Relaxed structures: Fm-3m NaCl(100) on I-42d AgAlS2(101)

9 cells of NaCl(100) on 4 of AgAlS2(101), with [01-1] along [010]; the film is strained by −0.2% and −3.1% in the plane and +0.9% along its normal. The learned potential PET-MAD placed the film on the substrate, for up to three pairs of terminations. DFT then relaxed up to 6 Å on each side of the interface, with the rest of the substrate held and the rest of the film rigid, and the same atoms of each slab alone.

The interface (32 Ag, 32 Al, 63 Cl, 63 Na and 64 S atoms), relaxed in r2SCAN+rVV10:
254
Lattice="-11.415 0 0 0 -11.7561 0 0 0 51.84" pbc="T T F"
S -9.411 -9.18 6.669
S -3.704 -9.18 6.669
S -6.558 -3.302 6.669
S -0.85 -3.302 6.669
Ag -11.216 -10.603 7.146
Ag -5.509 -10.603 7.146
Ag -8.363 -4.724 7.146
Ag -2.655 -4.724 7.146
Ag -11.116 -7.869 7.927
Ag -5.409 -7.869 7.927
Ag -8.263 -1.991 7.927
Ag -2.555 -1.991 7.927
S -7.259 -11.469 8.475
S -1.552 -11.469 8.475
S -10.113 -5.591 8.475
S -4.405 -5.591 8.475
Al -8.637 -9.648 8.687
Al -2.93 -9.648 8.687
Al -5.784 -3.77 8.687
Al -0.076 -3.77 8.687
S -7.407 -7.872 9.414
S -1.7 -7.872 9.414
S -10.261 -1.994 9.414
S -4.554 -1.994 9.414
Al -8.556 -6.038 10.065
Al -2.849 -6.038 10.065
Al -11.41 -0.16 10.065
Al -5.703 -0.16 10.065
S -9.981 -10.221 10.451
S -4.273 -10.221 10.451
S -7.127 -4.343 10.451
S -1.419 -4.343 10.451
Ag -5.729 -8.303 11.288
Ag -0.021 -8.303 11.288
Ag -8.582 -2.425 11.288
Ag -2.875 -2.425 11.288
S -9.736 -6.497 11.923
S -4.029 -6.497 11.923
S -6.883 -0.619 11.923
S -1.175 -0.619 11.923
Ag -8.561 -10.559 12.547
Ag -2.854 -10.559 12.547
Ag -5.707 -4.681 12.547
Ag 0 -4.681 12.547
S -7.134 -8.621 13.391
S -1.427 -8.621 13.391
S -9.988 -2.743 13.391
S -4.281 -2.743 13.391
Al -8.561 -6.927 13.794
Al -2.854 -6.927 13.794
Al -5.707 -1.049 13.794
Al 0 -1.049 13.794
S -10.24 -10.989 14.418
S -4.532 -10.989 14.418
S -7.386 -5.112 14.418
S -1.679 -5.112 14.418
Al -5.707 -9.174 15.042
Al 0 -9.174 15.042
Al -8.561 -3.296 15.042
Al -2.854 -3.296 15.042
S -9.988 -7.48 15.445
S -4.281 -7.48 15.445
S -7.134 -1.602 15.445
S -1.427 -1.602 15.445
Ag -8.561 -11.42 16.289
Ag -2.854 -11.42 16.289
Ag -5.707 -5.542 16.289
Ag 0 -5.542 16.289
S -6.883 -9.604 16.913
S -1.175 -9.604 16.913
S -9.736 -3.726 16.913
S -4.029 -3.726 16.913
Ag -8.561 -7.788 17.537
Ag -2.854 -7.788 17.537
Ag -5.707 -1.91 17.537
Ag 0 -1.91 17.537
S -9.988 -11.728 18.38
S -4.281 -11.728 18.38
S -7.134 -5.85 18.38
S -1.427 -5.85 18.38
Al -5.707 -10.034 18.784
Al 0 -10.034 18.784
Al -8.561 -4.156 18.784
Al -2.854 -4.156 18.784
S -10.24 -8.219 19.408
S -4.532 -8.219 19.408
S -7.386 -2.341 19.408
S -1.679 -2.341 19.408
Al -5.707 -6.403 20.032
Al 0 -6.403 20.032
Al -8.561 -0.525 20.032
Al -2.854 -0.525 20.032
S -7.161 -10.563 20.423
S -1.461 -10.551 20.428
S -4.278 -4.715 20.446
S -9.951 -4.75 20.465
Ag -11.357 -2.791 21.222
Ag -8.569 -8.604 21.311
Ag -5.735 -2.789 21.317
Ag -2.91 -8.629 21.393
S -6.895 -6.799 21.921
S -1.154 -6.833 21.927
S -4.033 -0.963 21.869
S -9.771 -0.928 21.863
Ag -5.879 -11.113 22.53
Ag -0.077 -10.911 22.535
Ag -2.984 -5.144 22.615
Ag -8.763 -5.169 22.721
S -1.464 -3.166 23.22
S -4.473 -9.086 23.344
S -7.233 -3.171 23.337
S -10.041 -8.994 23.36
Al -8.627 -1.418 23.735
Al -2.813 -1.413 23.702
Al -11.407 -7.232 23.845
Al -5.836 -7.287 23.858
Al -2.508 -9.469 24.244
S -7.357 -11.499 24.513
S -1.598 -11.441 24.502
S -4.601 -5.507 24.532
S -10.282 -5.5 24.718
Al -8.528 -9.623 24.899
Al -0.026 -3.587 24.88
Al -5.636 -3.524 24.861
S -1.551 -7.854 25.34
S -10.113 -1.864 25.327
S -4.257 -1.856 25.313
S -7.253 -7.902 25.456
Cl -1.357 -3.634 26.733
Cl -9.561 -10.302 26.821
Cl -6.43 -3.548 26.962
Na -3.717 -5.568 27.135
Na -7.88 -1.104 27.16
Na -0.295 -8.823 27.793
Na -0.045 -1.201 27.755
Na -3.988 -0.946 27.92
Cl -5.979 -11.003 28.248
Cl -1.932 -10.994 28.235
Na -7.549 -8.806 28.212
Na -7.874 -5.29 28.313
Cl -9.675 -7.169 28.446
Na -11.373 -5.184 28.443
Na -3.93 -9.012 28.451
Cl -5.662 -6.914 28.473
Cl -9.58 -3.083 28.519
Cl -2.037 -6.963 28.585
Cl -3.924 -1.282 30.797
Na -2.011 -11.01 31.049
Cl -0.141 -1.196 31.013
Na -5.853 -11.036 31.051
Cl -7.726 -9.053 31.089
Cl -0.115 -9.082 31.133
Cl -7.73 -5.119 31.139
Na -9.628 -11.007 31.244
Cl -3.937 -9.095 31.182
Na -9.655 -7.111 31.164
Na -2.04 -7.071 31.22
Na -5.782 -7.041 31.165
Cl -0.122 -5.077 31.185
Cl -3.917 -5.036 31.205
Na -5.86 -3.166 31.222
Na -9.611 -3.122 31.179
Cl -7.723 -1.188 31.176
Na -2.017 -3.158 31.262
Cl -9.634 -10.998 33.956
Cl -5.829 -10.998 33.956
Cl -2.024 -10.998 33.956
Na -7.731 -9.038 33.956
Na -3.926 -9.038 33.956
Na -0.121 -9.038 33.956
Cl -9.634 -7.079 33.956
Cl -5.829 -7.079 33.956
Cl -2.024 -7.079 33.956
Na -7.731 -5.119 33.956
Na -3.926 -5.119 33.956
Na -0.121 -5.119 33.956
Cl -9.634 -3.16 33.956
Cl -5.829 -3.16 33.956
Cl -2.024 -3.16 33.956
Na -7.731 -1.201 33.956
Na -3.926 -1.201 33.956
Na -0.121 -1.201 33.956
Na -9.634 -10.998 36.756
Na -5.829 -10.998 36.756
Na -2.024 -10.998 36.756
Cl -7.731 -9.038 36.756
Cl -3.926 -9.038 36.756
Cl -0.121 -9.038 36.756
Na -9.634 -7.079 36.756
Na -5.829 -7.079 36.756
Na -2.024 -7.079 36.756
Cl -7.731 -5.119 36.756
Cl -3.926 -5.119 36.756
Cl -0.121 -5.119 36.756
Na -9.634 -3.16 36.756
Na -5.829 -3.16 36.756
Na -2.024 -3.16 36.756
Cl -7.731 -1.201 36.756
Cl -3.926 -1.201 36.756
Cl -0.121 -1.201 36.756
Cl -9.634 -10.998 39.555
Cl -5.829 -10.998 39.555
Cl -2.024 -10.998 39.555
Na -7.731 -9.038 39.555
Na -3.926 -9.038 39.555
Na -0.121 -9.038 39.555
Cl -9.634 -7.079 39.555
Cl -5.829 -7.079 39.555
Cl -2.024 -7.079 39.555
Na -7.731 -5.119 39.555
Na -3.926 -5.119 39.555
Na -0.121 -5.119 39.555
Cl -9.634 -3.16 39.555
Cl -5.829 -3.16 39.555
Cl -2.024 -3.16 39.555
Na -7.731 -1.201 39.555
Na -3.926 -1.201 39.555
Na -0.121 -1.201 39.555
Cl -7.727 -9.038 42.34
Cl -3.922 -9.038 42.34
Cl -0.117 -9.038 42.34
Cl -7.727 -5.12 42.34
Cl -3.922 -5.12 42.34
Cl -0.117 -5.12 42.34
Cl -7.727 -1.201 42.34
Cl -3.922 -1.201 42.34
Cl -0.117 -1.201 42.34
Na -9.623 -10.994 42.371
Na -5.818 -10.994 42.371
Na -2.013 -10.994 42.371
Na -9.623 -7.075 42.371
Na -5.818 -7.075 42.371
Na -2.013 -7.075 42.371
Na -9.623 -3.156 42.371
Na -5.818 -3.156 42.371
Na -2.013 -3.156 42.371
Na -7.728 -9.039 45.095
Na -3.923 -9.039 45.095
Na -0.118 -9.039 45.095
Na -7.728 -5.121 45.095
Na -3.923 -5.121 45.095
Na -0.118 -5.121 45.095
Na -7.728 -1.202 45.095
Na -3.923 -1.202 45.095
Na -0.118 -1.202 45.095
Cl -9.63 -11 45.207
Cl -5.825 -11 45.207
Cl -2.02 -11 45.207
Cl -9.63 -7.081 45.207
Cl -5.825 -7.081 45.207
Cl -2.02 -7.081 45.207
Cl -9.63 -3.163 45.207
Cl -5.825 -3.163 45.207
Cl -2.02 -3.163 45.207

The strained slab of Fm-3m NaCl(100) alone (63 Cl and 63 Na atoms), relaxed in r2SCAN+rVV10:
126
Lattice="-11.415 0 0 0 -11.7561 0 0 0 30.24" pbc="T T F"
Cl -9.65 -11.001 6.671
Cl -5.845 -11.002 6.673
Cl -2.04 -11.003 6.675
Cl -9.649 -7.082 6.673
Cl -5.844 -7.082 6.677
Cl -2.04 -7.083 6.676
Cl -9.65 -3.163 6.676
Cl -5.844 -3.164 6.676
Cl -2.039 -3.163 6.674
Na -7.745 -9.04 6.787
Na -3.942 -9.04 6.789
Na -0.139 -9.042 6.787
Na -7.747 -5.12 6.788
Na -3.942 -5.122 6.787
Na -0.138 -5.122 6.79
Na -7.747 -1.207 6.79
Na -3.942 -1.205 6.79
Na -0.137 -1.204 6.79
Na -9.65 -11.001 9.498
Na -5.846 -11.001 9.492
Na -2.04 -11.001 9.497
Cl -7.747 -9.042 9.534
Cl -3.943 -9.041 9.536
Cl -0.138 -9.04 9.534
Na -9.651 -7.081 9.497
Na -5.845 -7.08 9.501
Na -2.04 -7.08 9.503
Cl -7.749 -5.122 9.536
Cl -3.942 -5.121 9.535
Cl -0.138 -5.121 9.533
Na -9.651 -3.162 9.498
Na -5.845 -3.162 9.501
Na -2.04 -3.162 9.493
Cl -7.748 -1.204 9.534
Cl -3.942 -1.203 9.535
Cl -0.137 -1.203 9.535
Cl -9.651 -10.996 12.318
Cl -5.846 -10.996 12.318
Cl -2.041 -10.996 12.318
Na -7.748 -9.037 12.318
Na -3.943 -9.037 12.318
Na -0.138 -9.037 12.318
Cl -9.651 -7.078 12.318
Cl -5.846 -7.078 12.318
Cl -2.041 -7.078 12.318
Na -7.748 -5.118 12.318
Na -3.943 -5.118 12.318
Na -0.138 -5.118 12.318
Cl -9.651 -3.159 12.318
Cl -5.846 -3.159 12.318
Cl -2.041 -3.159 12.318
Na -7.748 -1.2 12.318
Na -3.943 -1.2 12.318
Na -0.138 -1.2 12.318
Na -9.651 -10.996 15.118
Na -5.846 -10.996 15.118
Na -2.041 -10.996 15.118
Cl -7.748 -9.037 15.118
Cl -3.943 -9.037 15.118
Cl -0.138 -9.037 15.118
Na -9.651 -7.078 15.118
Na -5.846 -7.078 15.118
Na -2.041 -7.078 15.118
Cl -7.748 -5.118 15.118
Cl -3.943 -5.118 15.118
Cl -0.138 -5.118 15.118
Na -9.651 -3.159 15.118
Na -5.846 -3.159 15.118
Na -2.041 -3.159 15.118
Cl -7.748 -1.2 15.118
Cl -3.943 -1.2 15.118
Cl -0.138 -1.2 15.118
Cl -9.651 -10.996 17.917
Cl -5.846 -10.996 17.917
Cl -2.041 -10.996 17.917
Na -7.748 -9.037 17.917
Na -3.943 -9.037 17.917
Na -0.138 -9.037 17.917
Cl -9.651 -7.078 17.917
Cl -5.846 -7.078 17.917
Cl -2.041 -7.078 17.917
Na -7.748 -5.118 17.917
Na -3.943 -5.118 17.917
Na -0.138 -5.118 17.917
Cl -9.651 -3.159 17.917
Cl -5.846 -3.159 17.917
Cl -2.041 -3.159 17.917
Na -7.748 -1.2 17.917
Na -3.943 -1.2 17.917
Na -0.138 -1.2 17.917
Na -9.64 -10.992 20.733
Na -5.835 -10.992 20.733
Na -2.03 -10.992 20.733
Cl -7.744 -9.037 20.702
Cl -3.939 -9.037 20.702
Cl -0.134 -9.037 20.702
Na -9.64 -7.074 20.733
Na -5.835 -7.074 20.733
Na -2.03 -7.074 20.733
Cl -7.744 -5.119 20.702
Cl -3.939 -5.119 20.702
Cl -0.134 -5.119 20.702
Na -9.64 -3.155 20.733
Na -5.835 -3.155 20.733
Na -2.03 -3.155 20.733
Cl -7.744 -1.2 20.702
Cl -3.939 -1.2 20.702
Cl -0.134 -1.2 20.702
Na -7.744 -9.038 23.456
Na -3.939 -9.038 23.456
Na -0.134 -9.038 23.456
Na -7.744 -5.12 23.456
Na -3.939 -5.12 23.456
Na -0.134 -5.12 23.456
Na -7.744 -1.201 23.456
Na -3.939 -1.201 23.456
Na -0.134 -1.201 23.456
Cl -9.647 -10.999 23.569
Cl -5.842 -10.999 23.569
Cl -2.037 -10.999 23.569
Cl -9.647 -7.08 23.569
Cl -5.842 -7.08 23.569
Cl -2.037 -7.08 23.569
Cl -9.647 -3.162 23.569
Cl -5.842 -3.162 23.569
Cl -2.037 -3.162 23.569

The interface (32 Ag, 32 Al, 63 Cl, 63 Na and 64 S atoms), relaxed in r2SCAN+rVV10:
254
Lattice="-11.415 0 0 0 -11.7561 0 0 0 51.84" pbc="T T F"
S -7.201 -11.403 6.801
S -1.493 -11.403 6.801
S -10.054 -5.525 6.801
S -4.347 -5.525 6.801
S -7.33 -7.783 7.602
S -1.622 -7.783 7.602
S -10.183 -1.905 7.602
S -4.476 -1.905 7.602
Al -8.199 -9.785 7.816
Al -2.491 -9.785 7.816
Al -11.052 -3.907 7.816
Al -5.345 -3.907 7.816
Al -8.584 -6.083 8.351
Al -2.877 -6.083 8.351
Al -5.731 -0.205 8.351
Al -0.023 -0.205 8.351
S -10.099 -10.155 8.873
S -4.392 -10.155 8.873
S -7.246 -4.277 8.873
S -1.538 -4.277 8.873
Ag -5.843 -8.171 9.612
Ag -0.136 -8.171 9.612
Ag -8.697 -2.293 9.612
Ag -2.989 -2.293 9.612
S -9.724 -6.502 10.28
S -4.016 -6.502 10.28
S -6.87 -0.624 10.28
S -1.163 -0.624 10.28
Ag -8.556 -10.562 10.86
Ag -2.848 -10.562 10.86
Ag -11.41 -4.684 10.86
Ag -5.702 -4.684 10.86
S -7.134 -8.621 11.75
S -1.427 -8.621 11.75
S -9.988 -2.743 11.75
S -4.281 -2.743 11.75
Al -8.561 -6.927 12.153
Al -2.854 -6.927 12.153
Al -5.707 -1.049 12.153
Al 0 -1.049 12.153
S -10.24 -10.989 12.777
S -4.532 -10.989 12.777
S -7.386 -5.112 12.777
S -1.679 -5.112 12.777
Al -5.707 -9.174 13.401
Al 0 -9.174 13.401
Al -8.561 -3.296 13.401
Al -2.854 -3.296 13.401
S -9.988 -7.48 13.805
S -4.281 -7.48 13.805
S -7.134 -1.602 13.805
S -1.427 -1.602 13.805
Ag -8.561 -11.42 14.648
Ag -2.854 -11.42 14.648
Ag -5.707 -5.542 14.648
Ag 0 -5.542 14.648
S -6.883 -9.604 15.272
S -1.175 -9.604 15.272
S -9.736 -3.726 15.272
S -4.029 -3.726 15.272
Ag -8.561 -7.788 15.896
Ag -2.854 -7.788 15.896
Ag -5.707 -1.91 15.896
Ag 0 -1.91 15.896
S -9.988 -11.728 16.739
S -4.281 -11.728 16.739
S -7.134 -5.85 16.739
S -1.427 -5.85 16.739
Al -5.707 -10.034 17.143
Al 0 -10.034 17.143
Al -8.561 -4.156 17.143
Al -2.854 -4.156 17.143
S -10.24 -8.219 17.767
S -4.532 -8.219 17.767
S -7.386 -2.341 17.767
S -1.679 -2.341 17.767
Al -5.707 -6.403 18.391
Al 0 -6.403 18.391
Al -8.561 -0.525 18.391
Al -2.854 -0.525 18.391
S -7.134 -10.587 18.794
S -1.427 -10.587 18.794
S -9.988 -4.709 18.794
S -4.281 -4.709 18.794
Ag -8.561 -8.649 19.638
Ag -2.854 -8.649 19.638
Ag -5.707 -2.771 19.638
Ag 0 -2.771 19.638
S -6.883 -6.833 20.262
S -1.175 -6.833 20.262
S -9.736 -0.955 20.262
S -4.029 -0.955 20.262
Ag -8.518 -4.995 20.85
Ag -0.093 -10.973 20.948
Ag -5.711 -10.887 20.913
Ag -2.871 -5.039 20.899
S -9.999 -9.019 21.664
S -4.235 -8.954 21.748
S -1.464 -3.077 21.73
S -7.133 -3.07 21.752
Al -5.684 -7.284 22.105
Al 0 -7.339 22.098
Al -8.583 -1.405 22.147
Al -2.918 -1.417 22.18
S -10.273 -5.462 22.639
S -1.757 -11.351 22.838
S -7.41 -11.339 22.779
S -4.581 -5.428 22.758
Al -8.622 -9.515 23.392
Al -0.048 -3.671 23.392
Al -2.896 -9.491 23.507
Al -5.822 -3.664 23.498
S -7.2 -7.774 23.684
S -1.366 -7.827 23.811
S -10.104 -1.876 23.766
S -4.404 -1.89 23.857
Ag -11.15 -11.287 24.249
Ag -8.43 -5.617 24.214
Ag -2.603 -5.626 24.166
Ag -5.514 -11.258 24.342
S -9.546 -9.822 25.349
S -0.816 -4.345 25.344
Ag -2.776 -2.942 25.283
Ag -10.747 -7.616 25.352
S -6.723 -4.291 25.414
S -3.818 -9.902 25.457
Ag -5.645 -8.316 25.477
Ag -8.791 -3.029 25.465
Na -8.272 -9.136 27.947
Cl -6.243 -7.199 27.902
Cl -10.082 -6.983 27.882
Cl -9.944 -3.106 27.976
Cl -6.268 -10.951 28.124
Cl -2.445 -7.038 28.087
Na -8.013 -5.08 28.066
Na -4.431 -5.101 28.121
Na -0.59 -5.036 28.07
Na -4.218 -9.117 28.21
Na -0.57 -9.082 28.2
Cl -2.563 -3.082 28.151
Na -0.532 -1.242 28.247
Na -8.114 -1.114 28.325
Na -4.384 -1.092 28.28
Cl -10.117 -11.068 28.41
Cl -2.367 -11.076 28.366
Cl -6.22 -3.047 28.451
Na -6.269 -10.96 30.947
Cl -8.173 -8.998 30.924
Na -10.064 -7.057 30.937
Na -6.254 -7.101 30.934
Na -2.445 -7.051 30.917
Cl -8.154 -5.142 30.917
Cl -0.533 -5.082 30.902
Na -2.417 -10.998 31.046
Cl -4.343 -9.02 30.991
Cl -0.542 -8.983 31.007
Cl -4.365 -5.14 30.973
Na -10.02 -3.158 30.959
Na -2.491 -3.149 30.981
Cl -0.536 -1.258 31.041
Na -10.076 -10.984 31.061
Na -6.246 -3.143 31.082
Cl -8.16 -1.183 31.071
Cl -4.355 -1.159 31.067
Cl -10.059 -10.984 33.799
Cl -6.254 -10.984 33.799
Cl -2.449 -10.984 33.799
Na -8.156 -9.025 33.799
Na -4.351 -9.025 33.799
Na -0.546 -9.025 33.799
Cl -10.059 -7.066 33.799
Cl -6.254 -7.066 33.799
Cl -2.449 -7.066 33.799
Na -8.156 -5.106 33.799
Na -4.351 -5.106 33.799
Na -0.546 -5.106 33.799
Cl -10.059 -3.147 33.799
Cl -6.254 -3.147 33.799
Cl -2.449 -3.147 33.799
Na -8.156 -1.188 33.799
Na -4.351 -1.188 33.799
Na -0.546 -1.188 33.799
Na -10.059 -10.984 36.599
Na -6.254 -10.984 36.599
Na -2.449 -10.984 36.599
Cl -8.156 -9.025 36.599
Cl -4.351 -9.025 36.599
Cl -0.546 -9.025 36.599
Na -10.059 -7.066 36.599
Na -6.254 -7.066 36.599
Na -2.449 -7.066 36.599
Cl -8.156 -5.106 36.599
Cl -4.351 -5.106 36.599
Cl -0.546 -5.106 36.599
Na -10.059 -3.147 36.599
Na -6.254 -3.147 36.599
Na -2.449 -3.147 36.599
Cl -8.156 -1.188 36.599
Cl -4.351 -1.188 36.599
Cl -0.546 -1.188 36.599
Cl -10.059 -10.984 39.398
Cl -6.254 -10.984 39.398
Cl -2.449 -10.984 39.398
Na -8.156 -9.025 39.398
Na -4.351 -9.025 39.398
Na -0.546 -9.025 39.398
Cl -10.059 -7.066 39.398
Cl -6.254 -7.066 39.398
Cl -2.449 -7.066 39.398
Na -8.156 -5.106 39.398
Na -4.351 -5.106 39.398
Na -0.546 -5.106 39.398
Cl -10.059 -3.147 39.398
Cl -6.254 -3.147 39.398
Cl -2.449 -3.147 39.398
Na -8.156 -1.188 39.398
Na -4.351 -1.188 39.398
Na -0.546 -1.188 39.398
Na -10.048 -10.98 42.214
Na -6.243 -10.98 42.214
Na -2.438 -10.98 42.214
Cl -8.152 -9.025 42.183
Cl -4.347 -9.025 42.183
Cl -0.542 -9.025 42.183
Na -10.048 -7.062 42.214
Na -6.243 -7.062 42.214
Na -2.438 -7.062 42.214
Cl -8.152 -5.107 42.183
Cl -4.347 -5.107 42.183
Cl -0.542 -5.107 42.183
Na -10.048 -3.143 42.214
Na -6.243 -3.143 42.214
Na -2.438 -3.143 42.214
Cl -8.152 -1.188 42.183
Cl -4.347 -1.188 42.183
Cl -0.542 -1.188 42.183
Na -8.153 -9.026 44.938
Na -4.348 -9.026 44.938
Na -0.543 -9.026 44.938
Na -8.153 -5.108 44.938
Na -4.348 -5.108 44.938
Na -0.543 -5.108 44.938
Na -8.153 -1.189 44.938
Na -4.348 -1.189 44.938
Na -0.543 -1.189 44.938
Cl -10.056 -10.987 45.05
Cl -6.251 -10.987 45.05
Cl -2.446 -10.987 45.05
Cl -10.056 -7.068 45.05
Cl -6.251 -7.068 45.05
Cl -2.446 -7.068 45.05
Cl -10.056 -3.15 45.05
Cl -6.251 -3.15 45.05
Cl -2.446 -3.15 45.05
